Relaxed crystal structures

NaMoSe2 (P-1), relaxed in r2SCAN:
{"group": "P-1", "cell": {"a": 7.019, "b": 7.191, "c": 7.607, "alpha": 75.9, "beta": 76.26, "gamma": 60.53}, "sites": [["Mo", "2i", 0.2472, 0.1897, -0.0022], ["Mo", "2i", 0.1972, 0.794, -0.0006], ["Se", "2i", 0.8749, 0.8873, 0.246], ["Se", "2i", 0.388, 0.8549, 0.2183], ["Se", "2i", 0.384, 0.3739, 0.1773], ["Se", "2i", 0.8855, 0.3945, 0.1971], ["Na", "1b", 0, 0, 0.5], ["Na", "1f", 0.5, 0, 0.5], ["Na", "1g", 0, 0.5, 0.5], ["Na", "1h", 0.5, 0.5, 0.5]]}

CsMoSe2 (Immm), relaxed in r2SCAN:
{"group": "Immm", "cell": {"a": 7.517, "b": 12.322, "c": 5.855}, "sites": [["Cs", "4g", 0, 0.333, 0], ["Mo", "4i", 0, 0, 0.2526], ["Se", "4e", 0.2547, 0, 0], ["Se", "4h", 0, 0.1603, 0.5]]}

KMoSe2 (Cmmm), relaxed in r2SCAN:
{"group": "Cmmm", "cell": {"a": 8.883, "b": 14.406, "c": 3.386}, "sites": [["Mo", "4g", 0.1266, 0, 0], ["Se", "8q", 0.2096, 0.1216, 0.5], ["K", "4i", 0, 0.2817, 0]]}

KMoSe2 (Cmmm), no spin, relaxed in r2SCAN:
{"group": "Cmmm", "cell": {"a": 8.885, "b": 14.408, "c": 3.385}, "sites": [["K", "4i", 0, 0.2182, 0], ["Mo", "4g", 0.3735, 0, 0], ["Se", "8q", 0.2095, 0.3784, 0.5]]}

KMoSe2 (P-1), relaxed in r2SCAN:
{"group": "P-1", "cell": {"a": 6.901, "b": 7.339, "c": 8.844, "alpha": 112.53, "beta": 98.63, "gamma": 90.22}, "sites": [["Mo", "2i", 0.2194, 0.9664, 0.0615], ["Mo", "2i", 0.0918, 0.2406, 0.9771], ["Se", "2i", 0.1344, 0.8937, 0.3051], ["Se", "2i", 0.2886, 0.3318, 0.263], ["Se", "2i", 0.6227, 0.9554, 0.1573], ["Se", "2i", 0.8063, 0.423, 0.1044], ["K", "2i", 0.8978, 0.2823, 0.4198], ["K", "2i", 0.5682, 0.7243, 0.3769]]}

CsMoSe2 (Immm), relaxed in r2SCAN:
{"group": "Immm", "cell": {"a": 9.03, "b": 8.589, "c": 14.778}, "sites": [["Mo", "4e", 0.1552, 0, 0], ["Mo", "4g", 0, 0.2338, 0], ["Se", "16o", 0.2014, 0.2125, 0.1194], ["Cs", "4i", 0, 0, 0.3077], ["Cs", "4j", 0.5, 0, 0.233]]}

KMoSe2 (Cmmm), relaxed in r2SCAN:
{"group": "Cmmm", "cell": {"a": 8.809, "b": 15.125, "c": 6.692}, "sites": [["Mo", "4g", 0.1267, 0, 0], ["Mo", "4j", 0, 0.0734, 0.5], ["Se", "16r", 0.2043, 0.1196, 0.2493], ["K", "4i", 0, 0.2651, 0], ["K", "4j", 0, 0.3255, 0.5]]}

RuMo2Se4 (P-1), relaxed in PBEsol:
{"group": "P-1", "cell": {"a": 6.61, "b": 6.601, "c": 6.691, "alpha": 94.25, "beta": 91.77, "gamma": 93.8}, "sites": [["Ru", "2i", 0.4126, 0.5495, 0.2336], ["Mo", "2i", 0.2319, 0.4166, 0.5525], ["Mo", "2i", 0.5414, 0.2308, 0.41], ["Se", "2i", 0.2109, 0.2199, 0.2138], ["Se", "2i", 0.2774, 0.6281, 0.8832], ["Se", "2i", 0.8678, 0.2636, 0.6236], ["Se", "2i", 0.6318, 0.8692, 0.2646]]}

RuMo2Se4 (P1), relaxed in r2SCAN:
{"group": "P1", "cell": {"a": 6.759, "b": 6.715, "c": 6.741, "alpha": 94.23, "beta": 92.69, "gamma": 92.98}, "sites": [["Ru", "1a", 0.412, 0.548, 0.237], ["Ru", "1a", 0.2406, 0.4153, 0.5524], ["Mo", "1a", 0.5521, 0.2371, 0.4136], ["Mo", "1a", 0.5937, 0.4565, 0.7611], ["Mo", "1a", 0.7644, 0.5859, 0.4517], ["Mo", "1a", 0.4583, 0.7632, 0.5908], ["Se", "1a", 0.22, 0.2256, 0.2241], ["Se", "1a", 0.7881, 0.7906, 0.7862], ["Se", "1a", 0.2702, 0.6285, 0.8794], ["Se", "1a", 0.8827, 0.2676, 0.623], ["Se", "1a", 0.6274, 0.8702, 0.2696], ["Se", "1a", 0.7205, 0.3791, 0.1224], ["Se", "1a", 0.1316, 0.7197, 0.3862], ["Se", "1a", 0.3784, 0.132, 0.732]]}

CsMoSe2 (Cmmm), relaxed in r2SCAN:
{"group": "Cmmm", "cell": {"a": 9.67, "b": 14.79, "c": 3.472}, "sites": [["Mo", "4g", 0.1162, 0, 0], ["Se", "8q", 0.1922, 0.117, 0.5], ["Cs", "4i", 0, 0.2956, 0]]}
